Relaxed structures from a DFT study of the reaction Mo(CO)6 → Mo(CO)5* + CO* (dissociative adsorption) on bare W(110)

They can include metastable forms and reference structures, such as a clean host or a free molecule. Learned potentials proposed many of the starting structures, and made any amorphous part.

A slab (C6MoO6W64), relaxed in r2SCAN+rVV10 with the first 32 atoms held:
77
Lattice="10.9511 0 0 -3.6504 10.3248 0 0 0 27.5" pbc="T T F"
W 0.913 1.291 6
W 3.65 1.291 6
W 6.388 1.291 6
W 9.126 1.291 6
W 0 3.872 6
W 2.738 3.872 6
W 5.475 3.872 6
W 8.213 3.872 6
W -0.913 6.453 6
W 1.825 6.453 6
W 4.563 6.453 6
W 7.301 6.453 6
W -1.825 9.034 6
W 0.913 9.034 6
W 3.65 9.034 6
W 6.388 9.034 6
W 0 0 8.235
W 2.738 0 8.235
W 5.476 0 8.235
W 8.213 0 8.235
W -0.913 2.581 8.235
W 1.825 2.581 8.235
W 4.563 2.581 8.235
W 7.301 2.581 8.235
W -1.825 5.162 8.235
W 0.913 5.162 8.235
W 3.65 5.162 8.235
W 6.388 5.162 8.235
W -2.738 7.744 8.235
W 0 7.744 8.235
W 2.738 7.744 8.235
W 5.475 7.744 8.235
W 5.514 3.9 10.428
W -1.843 9.008 10.449
W 0.925 1.278 10.508
W 3.643 1.274 10.474
W 6.39 1.288 10.498
W 9.119 1.316 10.456
W 0.024 3.86 10.482
W 2.75 3.858 10.49
W 8.218 3.898 10.466
W -0.904 6.443 10.473
W 1.824 6.45 10.471
W 4.578 6.458 10.493
W 7.304 6.474 10.464
W 0.9 9.02 10.472
W 3.629 9.044 10.501
W 6.355 9.058 10.499
W -0.896 2.554 12.62
W 4.599 2.673 12.626
W 0.935 5.12 12.636
W -1.79 5.167 12.604
W 3.612 5.153 12.594
W 0.002 7.733 12.627
W 8.198 7.74 12.609
W 7.239 10.313 12.618
W 7.37 2.602 12.668
W 6.425 5.149 12.749
W 5.513 7.673 12.664
W 2.695 7.755 12.697
W -0.929 10.25 12.668
W 1.731 10.277 12.731
W 8.144 0.01 12.789
W 1.811 2.545 12.762
C 3.954 1.222 13.967
C 4.216 8.903 14.087
C 6.155 3.548 14.257
O 2.632 1.179 14.367
O 4.044 7.77 14.605
O 6.147 4.727 14.779
Mo 6.011 1.52 14.882
C 7.807 1.676 15.846
C 2.061 10.034 15.824
O 8.792 1.772 16.419
C 4.966 2.409 16.37
O 1.877 9.082 16.428
O 4.351 2.955 17.159

A slab (C6MoO6W64), relaxed in r2SCAN+rVV10 with the first 32 atoms held:
77
Lattice="10.9511 0 0 -3.6504 10.3248 0 0 0 27.5" pbc="T T F"
W 0.913 1.291 6
W 3.65 1.291 6
W 6.388 1.291 6
W 9.126 1.291 6
W 0 3.872 6
W 2.738 3.872 6
W 5.475 3.872 6
W 8.213 3.872 6
W -0.913 6.453 6
W 1.825 6.453 6
W 4.563 6.453 6
W 7.301 6.453 6
W -1.825 9.034 6
W 0.913 9.034 6
W 3.65 9.034 6
W 6.388 9.034 6
W 0 0 8.235
W 2.738 0 8.235
W 5.476 0 8.235
W 8.213 0 8.235
W -0.913 2.581 8.235
W 1.825 2.581 8.235
W 4.563 2.581 8.235
W 7.301 2.581 8.235
W -1.825 5.162 8.235
W 0.913 5.162 8.235
W 3.65 5.162 8.235
W 6.388 5.162 8.235
W -2.738 7.744 8.235
W 0 7.744 8.235
W 2.738 7.744 8.235
W 5.475 7.744 8.235
W 0.897 1.281 10.444
W 3.633 1.276 10.472
W 6.36 1.287 10.457
W 9.108 1.298 10.491
W 0.007 3.867 10.496
W 2.748 3.86 10.479
W 5.483 3.891 10.486
W 8.209 3.886 10.485
W 1.845 6.446 10.492
W -0.9 6.462 10.46
W 4.586 6.47 10.453
W 7.325 6.454 10.479
W -1.828 9.03 10.476
W 0.915 9.024 10.466
W 3.634 9.043 10.494
W 6.385 9.036 10.47
W -0.86 2.528 12.625
W 0.896 5.206 12.618
W 2.75 7.744 12.645
W 5.474 7.735 12.626
W 8.211 7.733 12.627
W 0.021 7.753 12.621
W -0.942 10.311 12.592
W 4.591 10.309 12.63
W 7.299 10.321 12.625
W 4.566 2.526 12.654
W 7.361 2.626 12.741
W -1.809 5.193 12.714
W 3.646 5.178 12.716
W 6.346 5.201 12.694
W 5.479 0.008 12.762
W 1.823 2.565 12.771
C 8.39 3.618 14.11
C 3.172 3.788 14.147
C 5.354 1.607 14.407
O 2.176 3.115 14.706
O 9.059 4.393 14.819
O 5.62 0.47 14.868
Mo 5.335 3.717 14.941
C 6.015 5.574 15.426
O 6.39 6.547 15.915
C 6.646 2.898 16.257
C 4.14 3.991 16.543
O 7.323 2.368 17.005
O 3.459 4.156 17.444

A slab (C6MoO6W64), relaxed in r2SCAN+rVV10 with the first 32 atoms held:
77
Lattice="10.9511 0 0 -3.6504 10.3248 0 0 0 27.5" pbc="T T F"
W 0.913 1.291 6
W 3.65 1.291 6
W 6.388 1.291 6
W 9.126 1.291 6
W 0 3.872 6
W 2.738 3.872 6
W 5.475 3.872 6
W 8.213 3.872 6
W -0.913 6.453 6
W 1.825 6.453 6
W 4.563 6.453 6
W 7.301 6.453 6
W -1.825 9.034 6
W 0.913 9.034 6
W 3.65 9.034 6
W 6.388 9.034 6
W 0 0 8.235
W 2.738 0 8.235
W 5.476 0 8.235
W 8.213 0 8.235
W -0.913 2.581 8.235
W 1.825 2.581 8.235
W 4.563 2.581 8.235
W 7.301 2.581 8.235
W -1.825 5.162 8.235
W 0.913 5.162 8.235
W 3.65 5.162 8.235
W 6.388 5.162 8.235
W -2.738 7.744 8.235
W 0 7.744 8.235
W 2.738 7.744 8.235
W 5.475 7.744 8.235
W 0.901 1.264 10.441
W 6.409 9.053 10.441
W 3.639 1.285 10.477
W 6.357 1.302 10.477
W 9.106 1.304 10.472
W 2.724 3.839 10.451
W -0.001 3.861 10.485
W 5.472 3.875 10.54
W 8.192 3.897 10.477
W -0.893 6.445 10.49
W 1.823 6.454 10.495
W 4.589 6.477 10.452
W 7.303 6.466 10.476
W -1.806 9.021 10.479
W 0.927 9.019 10.49
W 3.66 9.038 10.486
W 0.001 -0.001 12.587
W 2.75 0.003 12.624
W 5.484 0.011 12.621
W 8.214 0.024 12.605
W 1.801 2.513 12.633
W 10.016 2.573 12.605
W 3.59 5.208 12.587
W 9.121 5.152 12.621
W 8.213 7.732 12.624
W 5.531 7.788 12.633
W 7.338 2.554 12.7
W 0.868 5.135 12.739
W 0.063 7.7 12.658
W 2.748 7.796 12.742
W 4.511 2.566 12.823
W 6.387 5.214 12.823
C 2.937 3.755 14.03
C 4.712 6.322 14.028
C 6.228 3.375 14.321
O 1.598 3.735 14.348
O 4.304 7.592 14.355
O 7.188 2.674 14.8
Mo 4.63 4.482 15.124
C 3.165 5.455 16.236
C 4.419 2.855 16.38
C 6.044 5.334 16.365
O 2.369 5.978 16.857
O 6.823 5.827 17.032
O 4.297 1.948 17.056

A slab (C6MoO6W64), relaxed in r2SCAN+rVV10 with the first 32 atoms held:
77
Lattice="10.9511 0 0 -3.6504 10.3248 0 0 0 27.5" pbc="T T F"
W 0.913 1.291 6
W 3.65 1.291 6
W 6.388 1.291 6
W 9.126 1.291 6
W 0 3.872 6
W 2.738 3.872 6
W 5.476 3.872 6
W 8.213 3.872 6
W -0.913 6.453 6
W 1.825 6.453 6
W 4.563 6.453 6
W 7.301 6.453 6
W -1.825 9.034 6
W 0.913 9.034 6
W 3.65 9.034 6
W 6.388 9.034 6
W 0 0 8.235
W 2.738 0 8.235
W 5.476 0 8.235
W 8.213 0 8.235
W -0.913 2.581 8.235
W 1.825 2.581 8.235
W 4.563 2.581 8.235
W 7.301 2.581 8.235
W -1.825 5.162 8.235
W 0.913 5.162 8.235
W 3.65 5.162 8.235
W 6.388 5.162 8.235
W -2.738 7.744 8.235
W 0 7.744 8.235
W 2.738 7.744 8.235
W 5.476 7.744 8.235
W 0.912 1.291 10.481
W 3.651 1.291 10.479
W 6.389 1.288 10.476
W 9.127 1.291 10.475
W -0.001 3.871 10.475
W 2.735 3.872 10.475
W 5.477 3.874 10.477
W 8.206 3.877 10.481
W 4.57 6.448 10.481
W -0.911 6.453 10.477
W 1.825 6.454 10.475
W 7.3 6.452 10.479
W -1.826 9.033 10.48
W 0.913 9.034 10.481
W 3.65 9.033 10.476
W 6.387 9.035 10.477
W 0.001 0.004 12.643
W 2.737 0 12.649
W 8.214 0 12.643
W 1.822 2.579 12.643
W 4.554 2.571 12.628
W 7.3 2.563 12.623
W 10.036 2.582 12.643
W -1.81 5.167 12.627
W 0.912 5.163 12.643
W 3.633 5.155 12.622
W 0.003 7.746 12.643
W 2.74 7.741 12.643
W -2.73 7.755 12.635
W 5.476 7.759 12.627
W 1.826 10.321 12.645
W 6.389 5.162 12.712
O 6.334 5.095 15.019
C 5.902 4.596 15.971
O 5.423 0.795 16.35
O 2.159 4.025 16.457
C 5.32 1.849 16.77
C 3.224 3.916 16.845
Mo 5.135 3.728 17.609
C 7.029 3.539 18.388
C 4.949 5.576 18.492
O 8.084 3.437 18.808
O 4.848 6.603 18.977
C 4.327 2.84 19.303
O 3.882 2.357 20.233

A slab (C6MoO6W64), relaxed in r2SCAN+rVV10 with the first 32 atoms held:
77
Lattice="10.9511 0 0 -3.6504 10.3248 0 0 0 27.5" pbc="T T F"
W 0.913 1.291 6
W 3.65 1.291 6
W 6.388 1.291 6
W 9.126 1.291 6
W 0 3.872 6
W 2.738 3.872 6
W 5.475 3.872 6
W 8.213 3.872 6
W -0.913 6.453 6
W 1.825 6.453 6
W 4.563 6.453 6
W 7.301 6.453 6
W -1.825 9.034 6
W 0.913 9.034 6
W 3.65 9.034 6
W 6.388 9.034 6
W 0 0 8.235
W 2.738 0 8.235
W 5.476 0 8.235
W 8.213 0 8.235
W -0.913 2.581 8.235
W 1.825 2.581 8.235
W 4.563 2.581 8.235
W 7.301 2.581 8.235
W -1.825 5.162 8.235
W 0.913 5.162 8.235
W 3.65 5.162 8.235
W 6.388 5.162 8.235
W -2.738 7.744 8.235
W 0 7.744 8.235
W 2.738 7.744 8.235
W 5.475 7.744 8.235
W 6.383 1.29 10.427
W 2.72 3.832 10.45
W 6.398 9.058 10.445
W 0.9 1.282 10.471
W 3.632 1.263 10.475
W 9.103 1.314 10.491
W -0.008 3.866 10.503
W 5.472 3.87 10.485
W 8.204 3.896 10.495
W 1.845 6.444 10.487
W -0.893 6.463 10.461
W 4.578 6.462 10.478
W 7.327 6.474 10.466
W -1.826 9.03 10.468
W 0.924 9.013 10.482
W 3.66 9.032 10.508
W 10.917 0.025 12.612
W 8.222 0.054 12.642
W 4.587 2.501 12.62
W 3.566 5.068 12.641
W 0.869 5.186 12.633
W 0.055 7.71 12.615
W -2.734 7.773 12.596
W -0.907 2.564 12.655
W 6.402 5.264 12.687
W 5.525 7.782 12.669
W -0.964 10.314 12.655
W 1.866 10.276 12.693
W 1.807 2.569 12.783
W 7.295 2.623 12.754
W -1.824 5.21 12.76
W 2.772 7.722 12.762
C 4.894 6.09 13.998
C 3.321 3.381 14.247
C 7.847 3.983 14.152
O 4.344 7.321 14.345
C 0.643 10.29 14.265
O 2.23 2.883 14.77
Mo 5.175 4.072 14.774
O 8.61 4.766 14.815
O -0.304 10.318 15.004
C 5.636 2.432 15.928
C 4.243 4.823 16.416
O 5.868 1.551 16.615
O 3.659 5.248 17.299

A slab (C6MoO6W64), relaxed in r2SCAN+rVV10 with the first 32 atoms held:
77
Lattice="10.9511 0 0 -3.6504 10.3248 0 0 0 27.5" pbc="T T F"
W 0.913 1.291 6
W 3.65 1.291 6
W 6.388 1.291 6
W 9.126 1.291 6
W 0 3.872 6
W 2.738 3.872 6
W 5.475 3.872 6
W 8.213 3.872 6
W -0.913 6.453 6
W 1.825 6.453 6
W 4.563 6.453 6
W 7.301 6.453 6
W -1.825 9.034 6
W 0.913 9.034 6
W 3.65 9.034 6
W 6.388 9.034 6
W 0 0 8.235
W 2.738 0 8.235
W 5.476 0 8.235
W 8.213 0 8.235
W -0.913 2.581 8.235
W 1.825 2.581 8.235
W 4.563 2.581 8.235
W 7.301 2.581 8.235
W -1.825 5.162 8.235
W 0.913 5.162 8.235
W 3.65 5.162 8.235
W 6.388 5.162 8.235
W -2.738 7.744 8.235
W 0 7.744 8.235
W 2.738 7.744 8.235
W 5.475 7.744 8.235
W 6.377 1.268 10.415
W 2.72 3.827 10.442
W 0.883 1.296 10.491
W 3.622 1.262 10.473
W 9.102 1.314 10.491
W -0.008 3.861 10.517
W 5.478 3.874 10.482
W 8.214 3.899 10.493
W 1.853 6.44 10.48
W -0.895 6.473 10.455
W 4.585 6.458 10.484
W 7.322 6.481 10.471
W -1.83 9.042 10.465
W 0.922 9.009 10.482
W 3.659 9.022 10.505
W 6.398 9.063 10.452
W 8.217 0.033 12.641
W 10.9 0.054 12.623
W 4.556 2.507 12.612
W 3.602 5.069 12.627
W 0.929 5.203 12.608
W 0.045 7.707 12.606
W -2.725 7.78 12.601
W -0.98 10.32 12.649
W 7.209 2.514 12.651
W -1.812 5.237 12.71
W 5.536 7.781 12.68
W 1.855 10.251 12.688
W 1.803 2.603 12.813
W 10.012 2.623 12.765
W 6.494 5.276 12.78
W 2.783 7.719 12.767
C 7.723 3.986 14.003
C 4.874 6.052 13.977
C 3.396 3.263 14.334
C 0.634 10.275 14.264
O 9.075 3.994 14.382
O 4.383 7.301 14.358
O 2.27 2.869 14.823
Mo 5.279 4.002 14.756
O -0.297 10.313 15.019
C 5.912 2.415 15.895
C 4.409 4.75 16.427
O 6.239 1.55 16.563
O 3.853 5.171 17.33

A slab (C6MoO6W64), relaxed in r2SCAN+rVV10 with the first 32 atoms held:
77
Lattice="10.9511 0 0 -3.6504 10.3248 0 0 0 27.5" pbc="T T F"
W 0.913 1.291 6
W 3.65 1.291 6
W 6.388 1.291 6
W 9.126 1.291 6
W 0 3.872 6
W 2.738 3.872 6
W 5.475 3.872 6
W 8.213 3.872 6
W -0.913 6.453 6
W 1.825 6.453 6
W 4.563 6.453 6
W 7.301 6.453 6
W -1.825 9.034 6
W 0.913 9.034 6
W 3.65 9.034 6
W 6.388 9.034 6
W 0 0 8.235
W 2.738 0 8.235
W 5.476 0 8.235
W 8.213 0 8.235
W -0.913 2.581 8.235
W 1.825 2.581 8.235
W 4.563 2.581 8.235
W 7.301 2.581 8.235
W -1.825 5.162 8.235
W 0.913 5.162 8.235
W 3.65 5.162 8.235
W 6.388 5.162 8.235
W -2.738 7.744 8.235
W 0 7.744 8.235
W 2.738 7.744 8.235
W 5.475 7.744 8.235
W 0.903 1.274 10.472
W 3.64 1.253 10.458
W 6.395 1.312 10.465
W 9.105 1.303 10.484
W -0.006 3.849 10.463
W 2.729 3.854 10.485
W 5.476 3.886 10.477
W 8.205 3.887 10.501
W -0.892 6.437 10.488
W 1.851 6.444 10.494
W 4.565 6.482 10.469
W 7.313 6.471 10.453
W -1.835 9.025 10.474
W 0.924 9.011 10.489
W 6.381 9.049 10.474
W 3.644 9.063 10.468
W 8.194 0.021 12.641
W 10.906 0.013 12.624
W 4.49 2.491 12.618
W 9.995 2.609 12.63
W -1.783 5.175 12.635
W -0.039 7.722 12.61
W 8.201 7.735 12.613
W 5.48 7.758 12.601
W 1.797 2.558 12.691
W 7.299 2.596 12.727
W 0.927 5.155 12.728
W 3.743 5.182 12.682
W 6.412 5.213 12.683
W -0.99 10.312 12.664
W 1.831 10.281 12.702
W 2.766 7.722 12.824
C 4.969 3.988 14.019
C 2.223 5.962 14.148
O 6.324 3.914 14.331
C 0.619 10.235 14.281
O 2.417 7.16 14.728
Mo 2.92 3.916 14.87
O -0.31 10.185 15.039
C 1.25 2.872 15.348
O 0.349 2.31 15.799
C 4.024 2.679 16.057
C 2.493 4.937 16.576
O 4.69 2.064 16.747
O 2.224 5.519 17.519

A slab (C6MoO6W64), relaxed in r2SCAN+rVV10 with the first 32 atoms held:
77
Lattice="10.9511 0 0 -3.6504 10.3248 0 0 0 27.5" pbc="T T F"
W 0.913 1.291 6
W 3.65 1.291 6
W 6.388 1.291 6
W 9.126 1.291 6
W 0 3.872 6
W 2.738 3.872 6
W 5.476 3.872 6
W 8.213 3.872 6
W -0.913 6.453 6
W 1.825 6.453 6
W 4.563 6.453 6
W 7.301 6.453 6
W -1.825 9.034 6
W 0.913 9.034 6
W 3.65 9.034 6
W 6.388 9.034 6
W 0 0 8.235
W 2.738 0 8.235
W 5.476 0 8.235
W 8.213 0 8.235
W -0.913 2.581 8.235
W 1.825 2.581 8.235
W 4.563 2.581 8.235
W 7.301 2.581 8.235
W -1.825 5.162 8.235
W 0.913 5.162 8.235
W 3.65 5.162 8.235
W 6.388 5.162 8.235
W -2.738 7.744 8.235
W 0 7.744 8.235
W 2.738 7.744 8.235
W 5.476 7.744 8.235
W 1.857 6.483 10.446
W 0.894 1.277 10.462
W 3.643 1.296 10.494
W 6.374 1.318 10.463
W 9.114 1.265 10.451
W -0.008 3.857 10.475
W 2.729 3.872 10.495
W 5.466 3.876 10.476
W 8.227 3.864 10.503
W -0.901 6.439 10.499
W 7.325 6.437 10.481
W 4.566 6.479 10.465
W -1.824 9.029 10.473
W 0.919 9.024 10.47
W 6.393 9.023 10.475
W 3.642 9.063 10.472
W 2.702 0.004 12.636
W 8.209 0.004 12.61
W 7.239 2.579 12.609
W 6.426 5.148 12.631
W 3.742 5.166 12.647
W -2.715 7.701 12.647
W 5.501 7.746 12.601
W -0.047 7.771 12.619
W 7.285 10.305 12.62
W 5.45 0.022 12.708
W 1.779 2.502 12.708
W 10.032 2.514 12.662
W 4.518 2.6 12.727
W 0.97 5.278 12.661
W 9.126 5.138 12.762
W 2.758 7.754 12.772
C 0.377 3.73 13.962
C 2.428 6.116 14.206
O -0.959 3.772 14.343
C 1.81 10.299 14.736
Mo 2.432 4.051 14.823
O 2.533 7.291 14.765
C 2.5 2.142 15.588
C 4.244 4.353 15.718
O 1.822 10.269 15.886
O 2.546 1.124 16.113
O 5.228 4.532 16.275
C 1.417 4.733 16.461
O 0.813 5.143 17.334
